Relaxed crystal structures

Y2CdTe4 (Fd-3m), relaxed in r2SCAN:
{"group": "Fd-3m", "origin": 2, "cell": {"a": 12.596}, "sites": [["Y", "16c", 0, 0, 0], ["Cd", "8b", 0.375, 0.375, 0.375], ["Te", "32e", 0.2446, 0.2446, 0.2446]]}
